Relaxed structures: Pm-3m LuMg(100) on I41md TaP(001)

4 cells of LuMg(100) on 5 of TaP(001), with [001] along [2-10]; the film is strained by +0.0% and +0.0% in the plane and +0.1% along its normal. The learned potential PET-MAD placed the film on the substrate, for up to three pairs of terminations. DFT then relaxed up to 6 Å on each side of the interface, with the rest of the substrate held and the rest of the film rigid, and the same atoms of each slab alone.

The strained slab of Pm-3m LuMg(100) alone (16 Lu and 16 Mg atoms), relaxed in r2SCAN+rVV10:
32
Lattice="3.3177 6.6354 0 -6.6354 3.3177 0 0 0 25.92" pbc="T T F"
Lu 0.822 2.518 6.521
Lu -2.496 4.177 6.521
Lu 2.481 5.836 6.521
Lu -0.837 7.495 6.521
Mg -1.666 1.688 8.291
Mg -4.984 3.347 8.291
Mg -0.007 5.006 8.291
Mg -3.325 6.665 8.291
Lu 0.822 2.518 10.136
Lu -2.496 4.177 10.136
Lu 2.481 5.835 10.136
Lu -0.837 7.494 10.136
Mg -1.667 1.689 11.987
Mg -4.985 3.348 11.987
Mg -0.008 5.006 11.987
Mg -3.326 6.665 11.987
Lu 0.821 2.518 13.844
Lu -2.497 4.177 13.844
Lu 2.48 5.836 13.844
Lu -0.838 7.495 13.844
Mg -1.667 1.687 15.658
Mg -4.984 3.345 15.658
Mg -0.008 5.004 15.658
Mg -3.326 6.663 15.658
Lu 0.822 2.516 17.508
Lu -2.496 4.175 17.508
Lu 2.48 5.833 17.508
Lu -0.837 7.492 17.508
Mg -1.669 1.684 19.409
Mg -4.987 3.342 19.409
Mg -0.01 5.001 19.409
Mg -3.328 6.66 19.409

The interface (16 Lu, 16 Mg, 25 P and 25 Ta atoms), relaxed in r2SCAN+rVV10:
82
Lattice="3.3177 6.6354 0 -6.6354 3.3177 0 0 0 40.32" pbc="T T F"
P -1.655 1.647 6.644
P -4.973 4.965 6.644
P -1.655 4.965 6.644
P 1.663 4.965 6.644
P -1.655 8.282 6.644
Ta -3.311 3.304 7.559
Ta 0.007 3.304 7.559
Ta -3.311 6.622 7.559
Ta 0.007 6.622 7.559
Ta -3.311 9.94 7.559
P 0.003 1.648 9.498
P -3.315 4.966 9.498
P 0.003 4.966 9.498
P -3.315 8.284 9.498
P 0.003 8.284 9.498
Ta -4.975 3.307 10.465
Ta -1.658 3.307 10.465
Ta -4.975 6.625 10.465
Ta -1.658 6.625 10.465
Ta 1.66 6.625 10.465
P 0 0 12.34
P -3.318 3.318 12.34
P 0 3.318 12.34
P -3.318 6.635 12.34
P 0 6.635 12.34
Ta -1.659 1.659 13.283
Ta -4.976 4.976 13.283
Ta -1.659 4.976 13.283
Ta 1.659 4.976 13.283
Ta -1.659 8.294 13.283
P -4.976 3.314 15.163
P -1.661 3.32 15.169
P 1.654 3.317 15.165
P -1.663 6.633 15.168
P 1.651 6.637 15.163
Ta 0.001 1.657 16.106
Ta -3.316 4.974 16.121
Ta -0.01 4.978 16.122
Ta -3.33 8.29 16.105
Ta -0.002 8.294 16.1
P -1.646 1.661 18.008
P -4.979 4.954 18.01
P 1.641 4.993 18.014
P -1.678 8.286 17.997
P -1.66 4.978 18.066
Ta 3.31 6.627 18.834
Ta -3.3 3.276 18.882
Ta 0.011 3.332 18.892
Ta -3.346 6.616 18.886
Ta -0.027 6.68 18.901
Mg -4.922 4.718 20.717
Mg 1.569 5.165 20.719
Mg -1.89 8.245 20.694
Mg -1.403 1.743 20.758
Lu -1.673 4.989 21.184
Lu 1.48 3.233 23.023
Lu 3.251 6.522 23.023
Lu -0.039 8.005 23.014
Mg -4.047 4.059 24.558
Mg -2.528 7.17 24.621
Mg -1.004 2.477 24.659
Mg 0.629 5.587 24.715
Lu 1.574 3.165 26.538
Lu -1.744 4.824 26.538
Lu 3.233 6.483 26.538
Lu -0.085 8.142 26.538
Mg -0.914 2.336 28.395
Mg -4.232 3.995 28.395
Mg 0.744 5.654 28.395
Mg -2.573 7.312 28.395
Lu 1.572 3.165 30.221
Lu -1.746 4.824 30.221
Lu 3.231 6.483 30.221
Lu -0.087 8.142 30.221
Mg -0.912 2.337 32.046
Mg -4.23 3.995 32.046
Mg 0.747 5.654 32.046
Mg -2.571 7.313 32.046
Lu 1.578 3.163 33.871
Lu -1.74 4.822 33.871
Lu 3.237 6.481 33.871
Lu -0.081 8.14 33.871

The strained slab of Pm-3m LuMg(100) alone (16 Lu and 16 Mg atoms), relaxed in r2SCAN+rVV10:
32
Lattice="3.3177 6.6354 0 -6.6354 3.3177 0 0 0 25.92" pbc="T T F"
Mg -0.965 2.31 6.425
Mg -4.282 3.969 6.425
Mg 0.694 5.628 6.425
Mg -2.623 7.286 6.425
Lu 1.524 3.14 8.387
Lu -1.794 4.799 8.387
Lu 3.183 6.457 8.387
Lu -0.135 8.116 8.387
Mg -0.964 2.311 10.26
Mg -4.282 3.969 10.26
Mg 0.694 5.628 10.26
Mg -2.623 7.287 10.26
Lu 1.524 3.141 12.077
Lu -1.794 4.8 12.077
Lu 3.183 6.458 12.077
Lu -0.135 8.117 12.077
Mg -0.964 2.311 13.934
Mg -4.282 3.97 13.934
Mg 0.694 5.629 13.934
Mg -2.623 7.288 13.934
Lu 1.522 3.141 15.76
Lu -1.796 4.799 15.76
Lu 3.181 6.458 15.76
Lu -0.137 8.117 15.76
Mg -0.962 2.312 17.585
Mg -4.28 3.971 17.585
Mg 0.697 5.63 17.585
Mg -2.621 7.288 17.585
Lu 1.528 3.139 19.41
Lu -1.79 4.798 19.41
Lu 3.187 6.456 19.41
Lu -0.131 8.115 19.41
